Relaxed structures from a DFT study of interstitial F at the Σ3 (111)[1-10] symmetric tilt grain boundary in CsCl-type NiAl

They can include metastable forms and reference structures, such as a clean host or a free molecule. Learned potentials proposed many of the starting structures, and made any amorphous part.

A periodic cell (Al64FNi64), relaxed in r2SCAN with the first 20 atoms held:
129
Lattice="8.0999 0 0 4.05 7.0148 0 0 0 27.1272" pbc="T T T"
Al 1.012 0.585 0
Al 5.062 0.585 0
Al 3.037 4.092 0
Al 7.087 4.092 0
Ni 5.062 2.923 1.181
Ni 9.112 2.923 1.181
Ni 7.087 6.43 1.181
Ni 11.137 6.43 1.181
Al 3.037 1.754 1.759
Al 7.087 1.754 1.759
Al 5.062 5.261 1.759
Al 9.112 5.261 1.759
Al 3.037 1.754 25.368
Al 7.087 1.754 25.368
Al 5.062 5.261 25.368
Al 9.112 5.261 25.368
Ni 5.062 2.923 25.946
Ni 9.112 2.923 25.946
Ni 7.087 6.43 25.946
Ni 11.137 6.43 25.946
Ni 1.014 0.586 2.579
Ni 5.062 0.586 2.579
Ni 3.038 4.091 2.579
Ni 7.087 4.092 2.577
Al 5.067 2.926 3.519
Al 9.114 2.926 3.519
Al 7.09 6.431 3.519
Al 11.14 6.432 3.517
Ni 3.042 1.757 4.278
Ni 7.091 1.757 4.282
Ni 5.067 5.264 4.282
Ni 9.116 5.264 4.282
Al 1.016 0.588 5.104
Al 5.067 0.588 5.104
Al 3.042 4.096 5.104
Al 7.092 4.095 5.107
Ni 5.067 2.926 5.965
Ni 9.119 2.926 5.965
Ni 7.093 6.436 5.965
Ni 11.143 6.435 5.961
Al 3.042 1.758 6.759
Al 7.093 1.759 6.767
Al 5.069 5.264 6.767
Al 9.116 5.264 6.766
Ni 1.021 0.591 7.572
Ni 5.062 0.591 7.572
Ni 3.042 4.091 7.572
Ni 7.092 4.096 7.584
Al 5.071 2.929 8.441
Al 9.116 2.929 8.441
Al 7.094 6.433 8.441
Al 11.144 6.435 8.413
Ni 3.043 1.759 9.223
Ni 9.126 5.271 9.25
Ni 7.094 1.752 9.251
Ni 5.063 5.27 9.251
Al 1.029 0.596 10.024
Al 5.061 0.596 10.024
Al 3.045 4.087 10.024
Al 7.096 4.098 10.023
Ni 11.146 6.437 10.878
Ni 5.067 2.927 11.001
Ni 9.13 2.926 11.001
Ni 7.098 6.446 11.002
Al 3.051 1.763 11.698
Al 7.098 1.758 11.766
Al 5.07 5.271 11.766
Al 9.128 5.272 11.764
Ni 0.936 0.542 12.366
Ni 5.155 0.548 12.367
Ni 7.099 4.101 12.353
Ni 3.051 4.193 12.367
F 3.008 1.739 13.563
Al 5.2 3.004 13.564
Al 8.993 3.011 13.564
Al 7.102 6.285 13.564
Al 11.146 6.437 13.564
Ni 0.936 0.542 14.762
Ni 5.155 0.548 14.76
Ni 7.099 4.101 14.774
Ni 3.05 4.193 14.76
Al 3.051 1.763 15.429
Al 7.098 1.758 15.361
Al 5.07 5.271 15.361
Al 9.128 5.272 15.363
Ni 5.067 2.927 16.126
Ni 9.13 2.926 16.126
Ni 7.098 6.446 16.126
Ni 11.146 6.437 16.249
Al 1.029 0.596 17.103
Al 5.061 0.596 17.103
Al 3.045 4.087 17.103
Al 7.096 4.098 17.104
Ni 3.043 1.759 17.904
Ni 7.094 1.752 17.876
Ni 5.063 5.27 17.876
Ni 9.126 5.27 17.877
Al 5.07 2.929 18.686
Al 9.116 2.929 18.686
Al 7.093 6.433 18.686
Al 11.143 6.435 18.714
Ni 7.092 4.096 19.543
Ni 1.021 0.591 19.555
Ni 5.062 0.591 19.555
Ni 3.042 4.091 19.555
Al 3.042 1.758 20.368
Al 7.093 1.759 20.36
Al 5.069 5.264 20.36
Al 9.116 5.264 20.36
Ni 5.067 2.926 21.162
Ni 9.119 2.926 21.162
Ni 7.093 6.436 21.162
Ni 11.143 6.435 21.166
Al 1.016 0.588 22.023
Al 5.067 0.588 22.023
Al 3.042 4.096 22.023
Al 7.092 4.095 22.02
Ni 3.042 1.757 22.849
Ni 7.091 1.757 22.845
Ni 5.067 5.264 22.845
Ni 9.116 5.264 22.845
Al 5.067 2.926 23.608
Al 9.114 2.926 23.608
Al 7.09 6.431 23.608
Al 11.14 6.432 23.61
Ni 1.014 0.586 24.548
Ni 5.062 0.586 24.548
Ni 3.038 4.091 24.548
Ni 7.087 4.092 24.55

A periodic cell (Al64FNi64), relaxed in r2SCAN with the first 20 atoms held:
129
Lattice="8.0999 0 0 4.05 7.0148 0 0 0 27.1272" pbc="T T T"
Al 1.012 0.585 0
Al 5.062 0.585 0
Al 3.037 4.092 0
Al 7.087 4.092 0
Ni 5.062 2.923 1.181
Ni 9.112 2.923 1.181
Ni 7.087 6.43 1.181
Ni 11.137 6.43 1.181
Al 3.037 1.754 1.759
Al 7.087 1.754 1.759
Al 5.062 5.261 1.759
Al 9.112 5.261 1.759
Al 3.037 1.754 25.368
Al 7.087 1.754 25.368
Al 5.062 5.261 25.368
Al 9.112 5.261 25.368
Ni 5.062 2.923 25.946
Ni 9.112 2.923 25.946
Ni 7.087 6.43 25.946
Ni 11.137 6.43 25.946
Ni 1.012 0.584 2.584
Ni 5.067 0.584 2.578
Ni 3.039 4.097 2.578
Ni 7.09 4.094 2.57
Al 5.068 2.927 3.508
Al 9.115 2.926 3.516
Al 7.091 6.432 3.516
Al 11.142 6.433 3.527
Ni 3.043 1.757 4.244
Ni 7.092 1.761 4.275
Ni 5.07 5.263 4.274
Ni 9.115 5.263 4.273
Al 1.012 0.585 5.111
Al 5.075 0.583 5.1
Al 3.042 4.104 5.1
Al 7.099 4.099 5.097
Ni 5.09 2.939 5.928
Ni 9.104 2.939 5.957
Ni 7.096 6.416 5.957
Ni 11.138 6.431 5.997
Al 3.047 1.76 6.651
Al 7.102 1.754 6.764
Al 5.07 5.274 6.763
Al 9.119 5.266 6.785
Ni 1.036 0.599 7.617
Ni 5.072 0.6 7.573
Ni 3.055 4.093 7.573
Ni 7.1 4.1 7.562
Al 9.109 2.949 8.437
Al 5.117 2.954 8.414
Al 7.108 6.415 8.438
Al 11.102 6.41 8.441
Ni 3.17 1.83 8.92
Ni 7.109 1.758 9.245
Ni 5.077 5.278 9.244
Ni 9.09 5.248 9.344
Al 0.85 0.49 10.037
Al 5.052 0.589 10.034
Al 3.036 4.082 10.033
Al 7.029 4.059 10.048
F 2.323 1.348 10.73
Ni 4.989 2.88 11.031
Ni 11.08 6.398 11.01
Ni 8.95 3.058 11.053
Ni 7.121 6.224 11.053
Al 7.021 1.736 11.79
Al 5.014 5.212 11.789
Al 9.091 5.25 11.887
Ni 5.022 0.553 12.391
Al 3.021 1.744 12.427
Ni 2.989 4.074 12.391
Ni 7.016 4.051 12.434
Ni 0.801 0.461 12.504
Al 5.108 2.95 13.631
Al 8.998 2.943 13.628
Al 7.047 6.322 13.628
Al 11.058 6.385 13.616
Ni 1.049 0.607 14.792
Ni 5.019 0.582 14.761
Ni 3.013 4.056 14.761
Ni 7.062 4.078 14.814
Al 7.07 1.723 15.364
Al 3.034 1.752 15.42
Al 5.027 5.263 15.364
Al 9.096 5.252 15.382
Ni 5.058 2.921 16.194
Ni 9.087 2.913 16.195
Ni 7.065 6.414 16.195
Ni 11.118 6.419 16.174
Al 0.996 0.575 17.13
Al 5.048 0.574 17.112
Al 3.021 4.086 17.112
Al 7.073 4.084 17.141
Ni 3.027 1.748 17.909
Ni 7.072 1.746 17.884
Ni 5.048 5.252 17.884
Ni 9.095 5.252 17.897
Al 5.052 2.917 18.711
Al 9.099 2.915 18.712
Al 7.074 6.423 18.712
Al 11.125 6.423 18.702
Ni 1.001 0.578 19.571
Ni 5.053 0.579 19.56
Ni 3.028 4.087 19.56
Ni 7.078 4.087 19.577
Al 3.029 1.75 20.378
Al 7.078 1.748 20.369
Al 5.052 5.256 20.369
Al 9.105 5.257 20.372
Ni 5.057 2.92 21.172
Ni 9.103 2.919 21.173
Ni 7.079 6.425 21.173
Ni 11.129 6.426 21.169
Al 1.006 0.581 22.032
Al 5.056 0.582 22.029
Al 3.032 4.088 22.029
Al 7.081 4.089 22.035
Ni 9.109 5.259 22.849
Ni 3.032 1.751 22.854
Ni 7.082 1.75 22.851
Ni 5.056 5.258 22.851
Al 5.059 2.921 23.613
Al 9.109 2.922 23.613
Al 7.084 6.428 23.613
Al 11.133 6.428 23.612
Ni 1.01 0.584 24.552
Ni 5.061 0.584 24.553
Ni 3.036 4.092 24.553
Ni 7.086 4.092 24.555

A periodic cell (Al64FNi64), relaxed in r2SCAN with the first 20 atoms held:
129
Lattice="8.0999 0 0 4.05 7.0148 0 0 0 27.1272" pbc="T T T"
Al 1.012 0.585 0
Al 5.062 0.585 0
Al 3.037 4.092 0
Al 7.087 4.092 0
Ni 5.062 2.923 1.181
Ni 9.112 2.923 1.181
Ni 7.087 6.43 1.181
Ni 11.137 6.43 1.181
Al 3.037 1.754 1.759
Al 7.087 1.754 1.759
Al 5.062 5.261 1.759
Al 9.112 5.261 1.759
Al 3.037 1.754 25.368
Al 7.087 1.754 25.368
Al 5.062 5.261 25.368
Al 9.112 5.261 25.368
Ni 5.062 2.923 25.946
Ni 9.112 2.923 25.946
Ni 7.087 6.43 25.946
Ni 11.137 6.43 25.946
Ni 1.019 0.589 2.572
Ni 5.062 0.587 2.573
Ni 3.038 4.091 2.575
Ni 7.088 4.092 2.576
Al 5.075 2.926 3.511
Al 9.117 2.931 3.52
Al 7.096 6.432 3.517
Al 11.143 6.434 3.499
Ni 3.055 1.765 4.254
Ni 7.095 1.755 4.282
Ni 5.071 5.263 4.269
Ni 9.115 5.271 4.285
Al 1.038 0.593 5.08
Al 5.073 0.591 5.109
Al 3.046 4.098 5.102
Al 7.099 4.09 5.102
Ni 5.08 2.926 5.942
Ni 11.162 6.448 5.905
Ni 9.127 2.929 5.973
Ni 7.118 6.418 5.963
Al 3.068 1.756 6.732
Al 5.083 5.263 6.743
Al 7.112 1.758 6.771
Al 9.11 5.258 6.757
Ni 1.11 0.583 7.506
Ni 5.085 0.583 7.623
Ni 3.029 4.074 7.591
Ni 7.103 4.103 7.585
Al 11.111 6.337 8.246
Al 5.011 2.952 8.4
Al 7.107 6.436 8.439
Al 9.102 2.936 8.454
Ni 3.035 1.815 9.202
Ni 6.948 2.068 9.209
Ni 5.151 5.19 9.196
Ni 9.132 5.305 9.272
F 7.577 0.212 9.743
Al 1.22 0.627 10.085
Al 4.962 0.602 10.086
Al 3.025 4.108 10.086
Al 7.108 4.165 10.097
Ni 5.054 2.915 10.975
Ni 9.06 2.887 11.022
Ni 7.05 6.395 11.065
Ni 10.976 6.289 11.406
Al 3.015 1.751 11.836
Al 5.015 5.24 11.82
Al 9.023 5.199 11.906
Al 7.032 1.76 11.964
Ni 0.981 0.582 12.426
Ni 4.994 0.577 12.433
Ni 3 4.022 12.446
Ni 7.013 4.08 12.447
Al 4.998 2.907 13.616
Al 9.097 2.887 13.624
Al 7.033 6.432 13.622
Al 11.112 6.404 13.719
Ni 0.983 0.567 14.804
Ni 5.032 0.572 14.796
Ni 3.007 4.074 14.81
Ni 7.065 4.074 14.787
Al 3.009 1.736 15.371
Al 7.057 1.744 15.368
Al 5.041 5.239 15.374
Al 9.079 5.245 15.378
Ni 5.033 2.905 16.2
Ni 9.086 2.907 16.201
Ni 7.06 6.414 16.196
Ni 11.112 6.416 16.212
Al 0.991 0.571 17.136
Al 5.037 0.57 17.132
Al 3.013 4.078 17.14
Al 7.064 4.078 17.127
Ni 3.015 1.741 17.894
Ni 7.066 1.741 17.888
Ni 5.041 5.247 17.893
Ni 9.089 5.249 17.895
Al 5.044 2.911 18.714
Al 9.091 2.912 18.716
Al 7.068 6.418 18.715
Al 11.117 6.419 18.72
Ni 0.997 0.575 19.573
Ni 5.045 0.575 19.572
Ni 3.021 4.081 19.576
Ni 7.07 4.082 19.57
Al 3.022 1.745 20.375
Al 7.072 1.745 20.373
Al 5.048 5.253 20.374
Al 9.097 5.252 20.374
Ni 5.05 2.915 21.174
Ni 9.099 2.915 21.176
Ni 7.074 6.423 21.177
Ni 11.124 6.423 21.178
Al 1.002 0.579 22.035
Al 5.052 0.579 22.034
Al 3.027 4.086 22.035
Al 7.077 4.086 22.033
Ni 3.03 1.749 22.854
Ni 7.079 1.749 22.853
Ni 5.055 5.256 22.853
Ni 9.104 5.256 22.852
Al 5.057 2.92 23.614
Al 9.106 2.919 23.614
Al 7.082 6.427 23.615
Al 11.132 6.427 23.615
Ni 1.01 0.583 24.555
Ni 5.06 0.584 24.554
Ni 3.035 4.091 24.554
Ni 7.085 4.091 24.554

A periodic cell (Al64FNi64), relaxed in r2SCAN with the first 20 atoms held:
129
Lattice="8.0999 0 0 4.05 7.0148 0 0 0 27.1272" pbc="T T T"
Al 1.012 0.585 0
Al 5.062 0.585 0
Al 3.037 4.092 0
Al 7.087 4.092 0
Ni 5.062 2.923 1.181
Ni 9.112 2.923 1.181
Ni 7.087 6.43 1.181
Ni 11.137 6.43 1.181
Al 3.037 1.754 1.759
Al 7.087 1.754 1.759
Al 5.062 5.261 1.759
Al 9.112 5.261 1.759
Al 3.037 1.754 25.368
Al 7.087 1.754 25.368
Al 5.062 5.261 25.368
Al 9.112 5.261 25.368
Ni 5.062 2.923 25.946
Ni 9.112 2.923 25.946
Ni 7.087 6.43 25.946
Ni 11.137 6.43 25.946
Ni 1.012 0.585 2.576
Ni 5.062 0.584 2.578
Ni 3.037 4.093 2.579
Ni 7.088 4.093 2.579
Al 5.065 2.925 3.517
Al 9.115 2.923 3.518
Al 7.089 6.433 3.518
Al 11.141 6.433 3.519
Ni 3.041 1.756 4.282
Ni 7.091 1.756 4.281
Ni 5.066 5.264 4.281
Ni 9.116 5.263 4.277
Al 1.016 0.587 5.106
Al 5.066 0.588 5.104
Al 3.042 4.095 5.103
Al 7.091 4.095 5.103
Ni 5.067 2.928 5.962
Ni 9.118 2.927 5.963
Ni 7.094 6.433 5.963
Ni 11.141 6.433 5.964
Al 3.042 1.756 6.765
Al 7.093 1.756 6.765
Al 5.067 5.266 6.767
Al 9.117 5.264 6.758
Ni 1.016 0.587 7.582
Ni 5.067 0.583 7.575
Ni 3.038 4.097 7.569
Ni 7.095 4.097 7.569
Al 5.068 2.927 8.415
Al 9.118 2.924 8.434
Al 7.09 6.434 8.439
Al 11.146 6.433 8.439
Ni 3.05 1.759 9.248
Ni 7.088 1.759 9.248
Ni 9.119 5.262 9.221
Ni 5.069 5.258 9.255
Al 1.02 0.59 10.021
Al 5.069 0.582 10.022
Al 3.034 4.1 10.021
Al 7.105 4.101 10.021
Ni 5.072 2.915 10.885
Ni 9.121 2.934 10.977
Ni 7.101 6.439 10.998
Ni 11.143 6.438 10.997
Al 9.122 5.284 11.699
Al 3.057 1.773 11.768
Al 7.086 1.772 11.766
Al 5.073 5.288 11.764
Ni 1.023 0.609 12.354
Ni 5.072 0.617 12.373
Ni 3.172 4.076 12.358
Ni 6.975 4.074 12.358
Al 9.116 2.755 13.563
Al 5.072 2.913 13.563
F 9.122 4.757 13.564
Al 7 6.527 13.564
Al 11.243 6.528 13.564
Ni 1.023 0.609 14.773
Ni 5.072 0.617 14.754
Ni 3.172 4.076 14.769
Ni 6.975 4.074 14.769
Al 3.057 1.773 15.359
Al 7.086 1.772 15.361
Al 5.073 5.288 15.363
Al 9.122 5.284 15.428
Ni 9.121 2.934 16.15
Ni 7.101 6.439 16.129
Ni 11.143 6.438 16.13
Ni 5.072 2.915 16.242
Al 1.02 0.59 17.106
Al 5.069 0.582 17.105
Al 3.034 4.1 17.106
Al 7.105 4.101 17.106
Ni 3.05 1.759 17.879
Ni 7.088 1.759 17.88
Ni 5.069 5.258 17.872
Ni 9.119 5.262 17.906
Al 5.068 2.927 18.712
Al 9.118 2.924 18.693
Al 7.09 6.434 18.688
Al 11.146 6.433 18.688
Ni 1.016 0.587 19.545
Ni 5.067 0.583 19.552
Ni 3.038 4.097 19.558
Ni 7.095 4.097 19.558
Al 3.042 1.756 20.362
Al 7.093 1.756 20.362
Al 5.067 5.266 20.36
Al 9.117 5.264 20.369
Ni 5.067 2.928 21.166
Ni 9.118 2.927 21.164
Ni 7.094 6.433 21.164
Ni 11.141 6.433 21.163
Al 1.016 0.587 22.021
Al 5.066 0.588 22.023
Al 3.042 4.095 22.024
Al 7.091 4.095 22.024
Ni 3.041 1.756 22.845
Ni 7.091 1.756 22.846
Ni 5.066 5.264 22.846
Ni 9.116 5.263 22.85
Al 5.065 2.925 23.61
Al 9.115 2.923 23.609
Al 7.089 6.433 23.608
Al 11.141 6.433 23.608
Ni 5.063 0.585 24.549
Ni 3.037 4.093 24.548
Ni 7.088 4.093 24.548
Ni 1.012 0.585 24.551

A periodic cell (Al64FNi64), relaxed in r2SCAN with the first 20 atoms held:
129
Lattice="8.0999 0 0 4.05 7.0148 0 0 0 27.1272" pbc="T T T"
Al 1.012 0.585 0
Al 5.062 0.585 0
Al 3.037 4.092 0
Al 7.087 4.092 0
Ni 5.062 2.923 1.181
Ni 9.112 2.923 1.181
Ni 7.087 6.43 1.181
Ni 11.137 6.43 1.181
Al 3.037 1.754 1.759
Al 7.087 1.754 1.759
Al 5.062 5.261 1.759
Al 9.112 5.261 1.759
Al 3.037 1.754 25.368
Al 7.087 1.754 25.368
Al 5.062 5.261 25.368
Al 9.112 5.261 25.368
Ni 5.062 2.923 25.946
Ni 9.112 2.923 25.946
Ni 7.087 6.43 25.946
Ni 11.137 6.43 25.946
Ni 1.014 0.585 2.579
Ni 5.062 0.586 2.579
Ni 3.038 4.091 2.579
Ni 7.087 4.092 2.577
Al 5.067 2.926 3.518
Al 9.114 2.925 3.519
Al 7.09 6.43 3.519
Al 11.14 6.432 3.517
Ni 3.042 1.757 4.277
Ni 7.091 1.756 4.281
Ni 5.066 5.264 4.281
Ni 9.115 5.263 4.282
Al 1.016 0.587 5.104
Al 5.067 0.587 5.103
Al 3.041 4.095 5.103
Al 7.092 4.095 5.106
Ni 5.067 2.926 5.963
Ni 9.119 2.925 5.964
Ni 7.093 6.435 5.964
Ni 11.142 6.433 5.961
Al 3.042 1.757 6.758
Al 7.093 1.758 6.765
Al 5.069 5.264 6.765
Al 9.116 5.263 6.768
Ni 1.021 0.59 7.574
Ni 5.064 0.589 7.569
Ni 3.042 4.091 7.569
Ni 7.092 4.095 7.582
Al 5.07 2.928 8.435
Al 9.118 2.929 8.439
Al 7.095 6.432 8.439
Al 11.143 6.433 8.415
Ni 3.046 1.759 9.222
Ni 7.095 1.752 9.246
Ni 5.065 5.269 9.247
Ni 9.126 5.269 9.256
Al 1.026 0.593 10.022
Al 5.062 0.596 10.021
Al 3.047 4.086 10.021
Al 7.094 4.096 10.021
Ni 11.159 6.443 10.884
Ni 5.067 2.926 10.979
Ni 9.124 2.925 10.998
Ni 7.095 6.439 10.998
Al 3.034 1.752 11.7
Al 7.093 1.745 11.765
Al 5.057 5.27 11.766
Al 9.106 5.258 11.765
Ni 5.158 0.499 12.358
Ni 0.998 0.577 12.373
Ni 7.083 4.09 12.354
Ni 3.01 4.218 12.359
F 3.469 2.006 13.564
Al 5.22 3.011 13.563
Al 8.992 2.965 13.563
Al 7.065 6.306 13.563
Al 11.161 6.445 13.563
Ni 5.158 0.499 14.769
Ni 0.998 0.577 14.755
Ni 7.083 4.09 14.773
Ni 3.01 4.218 14.768
Al 7.093 1.745 15.362
Al 3.034 1.752 15.428
Al 5.057 5.27 15.361
Al 9.106 5.258 15.362
Ni 5.068 2.926 16.148
Ni 9.124 2.925 16.129
Ni 7.095 6.439 16.129
Ni 11.159 6.443 16.243
Al 1.026 0.593 17.105
Al 5.062 0.596 17.106
Al 3.047 4.086 17.106
Al 7.094 4.096 17.106
Ni 3.046 1.759 17.905
Ni 7.095 1.752 17.881
Ni 5.065 5.269 17.88
Ni 9.126 5.269 17.871
Al 5.07 2.928 18.692
Al 9.118 2.929 18.688
Al 7.095 6.432 18.688
Al 11.143 6.433 18.712
Ni 7.092 4.095 19.545
Ni 1.021 0.59 19.553
Ni 5.064 0.59 19.558
Ni 3.042 4.091 19.558
Al 3.042 1.757 20.369
Al 7.093 1.758 20.362
Al 5.069 5.264 20.362
Al 9.116 5.264 20.359
Ni 5.067 2.926 21.164
Ni 9.119 2.925 21.163
Ni 7.093 6.435 21.163
Ni 11.142 6.433 21.166
Al 1.016 0.587 22.023
Al 5.067 0.587 22.024
Al 3.041 4.095 22.024
Al 7.092 4.095 22.021
Ni 7.091 1.756 22.846
Ni 5.066 5.264 22.846
Ni 9.115 5.263 22.845
Ni 3.042 1.757 22.851
Al 5.067 2.926 23.608
Al 9.114 2.925 23.608
Al 7.09 6.43 23.608
Al 11.14 6.432 23.61
Ni 1.014 0.585 24.548
Ni 5.062 0.586 24.548
Ni 3.038 4.091 24.548
Ni 7.087 4.092 24.55

A periodic cell (Al64FNi64), relaxed in r2SCAN with the first 20 atoms held:
129
Lattice="8.0999 0 0 4.05 7.0148 0 0 0 27.1272" pbc="T T T"
Al 1.012 0.585 0
Al 5.062 0.585 0
Al 3.037 4.092 0
Al 7.087 4.092 0
Ni 5.062 2.923 1.181
Ni 9.112 2.923 1.181
Ni 7.087 6.43 1.181
Ni 11.137 6.43 1.181
Al 3.037 1.754 1.759
Al 7.087 1.754 1.759
Al 5.062 5.261 1.759
Al 9.112 5.261 1.759
Al 3.037 1.754 25.368
Al 7.087 1.754 25.368
Al 5.062 5.261 25.368
Al 9.112 5.261 25.368
Ni 5.062 2.923 25.946
Ni 9.112 2.923 25.946
Ni 7.087 6.43 25.946
Ni 11.137 6.43 25.946
Ni 1.012 0.585 2.578
Ni 5.064 0.586 2.579
Ni 3.037 4.093 2.577
Ni 7.088 4.092 2.579
Al 5.063 2.926 3.518
Al 9.116 2.925 3.519
Al 7.09 6.432 3.517
Al 11.141 6.431 3.518
Ni 3.041 1.756 4.281
Ni 7.091 1.756 4.277
Ni 5.066 5.263 4.282
Ni 9.117 5.263 4.281
Al 1.018 0.587 5.104
Al 5.066 0.587 5.102
Al 3.042 4.095 5.106
Al 7.092 4.095 5.103
Ni 5.068 2.926 5.963
Ni 9.117 2.925 5.964
Ni 7.094 6.433 5.962
Ni 11.143 6.435 5.963
Al 3.043 1.758 6.765
Al 7.093 1.757 6.758
Al 5.067 5.265 6.765
Al 9.12 5.264 6.767
Ni 1.013 0.591 7.575
Ni 5.071 0.59 7.569
Ni 3.042 4.096 7.582
Ni 7.092 4.092 7.569
Al 5.066 2.929 8.434
Al 9.12 2.93 8.439
Al 7.094 6.434 8.415
Al 11.143 6.433 8.439
Ni 3.042 1.753 9.248
Ni 7.092 1.76 9.221
Ni 5.074 5.271 9.248
Ni 9.113 5.27 9.255
Al 1.014 0.593 10.023
Al 5.079 0.597 10.021
Al 3.047 4.097 10.021
Al 7.094 4.086 10.021
Ni 7.087 6.443 10.885
Ni 5.077 2.927 10.977
Ni 9.123 2.925 10.997
Ni 11.152 6.439 10.998
Al 7.113 1.753 11.7
Al 3.054 1.745 11.767
Al 5.09 5.27 11.768
Al 9.142 5.258 11.764
Ni 4.991 0.497 12.358
Ni 1.047 0.579 12.373
Ni 3.065 4.09 12.354
Ni 7.142 4.218 12.358
F 6.656 2.015 13.563
Al 4.921 3.012 13.564
Al 9.25 2.967 13.563
Al 11.179 6.308 13.563
Al 7.085 6.445 13.563
Ni 4.991 0.498 14.769
Ni 1.046 0.579 14.754
Ni 3.065 4.09 14.773
Ni 7.141 4.218 14.769
Al 3.053 1.745 15.36
Al 7.113 1.753 15.428
Al 5.09 5.27 15.359
Al 9.142 5.258 15.363
Ni 5.077 2.927 16.15
Ni 9.123 2.925 16.13
Ni 11.152 6.439 16.129
Ni 7.087 6.443 16.242
Al 1.014 0.593 17.105
Al 5.079 0.597 17.106
Al 3.047 4.097 17.106
Al 7.093 4.086 17.106
Ni 3.042 1.753 17.879
Ni 7.092 1.76 17.906
Ni 5.074 5.271 17.879
Ni 9.113 5.269 17.872
Al 5.066 2.928 18.693
Al 9.12 2.929 18.688
Al 7.094 6.434 18.712
Al 11.142 6.433 18.688
Ni 3.042 4.096 19.545
Ni 1.013 0.591 19.552
Ni 5.071 0.59 19.558
Ni 7.092 4.092 19.558
Al 3.042 1.758 20.362
Al 7.093 1.757 20.369
Al 5.066 5.265 20.362
Al 9.12 5.264 20.36
Ni 5.068 2.926 21.164
Ni 9.117 2.925 21.163
Ni 7.094 6.433 21.165
Ni 11.143 6.435 21.163
Al 1.018 0.587 22.023
Al 5.066 0.587 22.025
Al 3.042 4.095 22.021
Al 7.092 4.095 22.024
Ni 3.041 1.756 22.846
Ni 7.091 1.756 22.85
Ni 5.066 5.263 22.845
Ni 9.117 5.263 22.846
Al 5.063 2.926 23.609
Al 9.116 2.925 23.608
Al 7.09 6.432 23.61
Al 11.14 6.43 23.608
Ni 1.012 0.585 24.549
Ni 5.064 0.586 24.548
Ni 7.088 4.092 24.548
Ni 3.037 4.093 24.55

A periodic cell (Al64FNi64), relaxed in r2SCAN with the first 20 atoms held:
129
Lattice="8.0999 0 0 4.05 7.0148 0 0 0 27.1272" pbc="T T T"
Al 1.012 0.585 0
Al 5.062 0.585 0
Al 3.037 4.092 0
Al 7.087 4.092 0
Ni 5.062 2.923 1.181
Ni 9.112 2.923 1.181
Ni 7.087 6.43 1.181
Ni 11.137 6.43 1.181
Al 3.037 1.754 1.759
Al 7.087 1.754 1.759
Al 5.062 5.261 1.759
Al 9.112 5.261 1.759
Al 3.037 1.754 25.368
Al 7.087 1.754 25.368
Al 5.062 5.261 25.368
Al 9.112 5.261 25.368
Ni 5.062 2.923 25.946
Ni 9.112 2.923 25.946
Ni 7.087 6.43 25.946
Ni 11.137 6.43 25.946
Ni 1.012 0.585 2.576
Ni 5.063 0.584 2.579
Ni 3.037 4.093 2.579
Ni 7.089 4.093 2.579
Al 5.065 2.925 3.517
Al 9.116 2.923 3.519
Al 7.088 6.433 3.518
Al 11.142 6.433 3.519
Ni 3.041 1.756 4.282
Ni 7.092 1.756 4.281
Ni 5.066 5.264 4.281
Ni 9.116 5.264 4.277
Al 1.017 0.588 5.106
Al 5.067 0.589 5.103
Al 3.043 4.095 5.104
Al 7.091 4.094 5.103
Ni 5.069 2.926 5.962
Ni 9.118 2.928 5.964
Ni 7.093 6.434 5.963
Ni 11.142 6.433 5.963
Al 3.042 1.757 6.766
Al 7.095 1.757 6.767
Al 5.067 5.266 6.765
Al 9.117 5.264 6.758
Ni 1.017 0.588 7.582
Ni 5.067 0.584 7.569
Ni 3.038 4.098 7.575
Ni 7.095 4.097 7.569
Al 5.069 2.926 8.415
Al 9.118 2.925 8.439
Al 7.091 6.436 8.434
Al 11.145 6.437 8.439
Ni 3.049 1.763 9.249
Ni 5.067 5.261 9.246
Ni 9.117 5.267 9.221
Ni 7.088 1.762 9.255
Al 1.022 0.59 10.021
Al 5.069 0.579 10.021
Al 3.039 4.101 10.022
Al 7.104 4.104 10.021
Ni 5.062 2.935 10.885
Ni 9.128 2.932 10.998
Ni 7.102 6.434 10.977
Ni 11.147 6.434 10.998
Al 9.137 5.26 11.699
Al 3.065 1.763 11.77
Al 7.118 1.752 11.764
Al 5.077 5.253 11.764
Ni 1.041 0.583 12.354
Ni 5.118 0.711 12.357
Ni 7.016 4.007 12.358
Ni 3.072 4.086 12.373
Al 9.153 2.802 13.563
Al 5.059 2.938 13.563
F 8.689 5.529 13.563
Al 6.944 6.513 13.563
Al 11.277 6.474 13.563
Ni 1.041 0.583 14.773
Ni 5.118 0.712 14.769
Ni 7.016 4.007 14.769
Ni 3.072 4.086 14.754
Al 3.065 1.763 15.357
Al 7.118 1.752 15.363
Al 5.077 5.253 15.363
Al 9.137 5.26 15.428
Ni 9.128 2.932 16.129
Ni 7.102 6.434 16.15
Ni 11.147 6.434 16.129
Ni 5.062 2.935 16.242
Al 1.022 0.59 17.106
Al 5.069 0.579 17.106
Al 3.039 4.101 17.105
Al 7.104 4.104 17.106
Ni 3.05 1.763 17.878
Ni 7.088 1.762 17.872
Ni 5.067 5.26 17.881
Ni 9.117 5.267 17.906
Al 5.069 2.926 18.712
Al 9.118 2.925 18.688
Al 7.091 6.436 18.693
Al 11.145 6.437 18.688
Ni 1.017 0.588 19.545
Ni 5.067 0.584 19.558
Ni 3.038 4.098 19.552
Ni 7.095 4.097 19.558
Al 3.042 1.757 20.361
Al 7.095 1.757 20.36
Al 5.067 5.266 20.362
Al 9.117 5.264 20.369
Ni 5.069 2.926 21.165
Ni 9.118 2.928 21.163
Ni 7.093 6.434 21.164
Ni 11.142 6.433 21.164
Al 1.017 0.588 22.021
Al 5.067 0.589 22.024
Al 3.042 4.095 22.023
Al 7.091 4.094 22.024
Ni 3.041 1.756 22.845
Ni 7.092 1.756 22.846
Ni 5.066 5.264 22.846
Ni 9.116 5.264 22.85
Al 5.065 2.925 23.61
Al 9.115 2.923 23.608
Al 7.088 6.433 23.609
Al 11.142 6.433 23.608
Ni 5.063 0.584 24.548
Ni 3.037 4.093 24.548
Ni 7.089 4.093 24.548
Ni 1.012 0.585 24.551
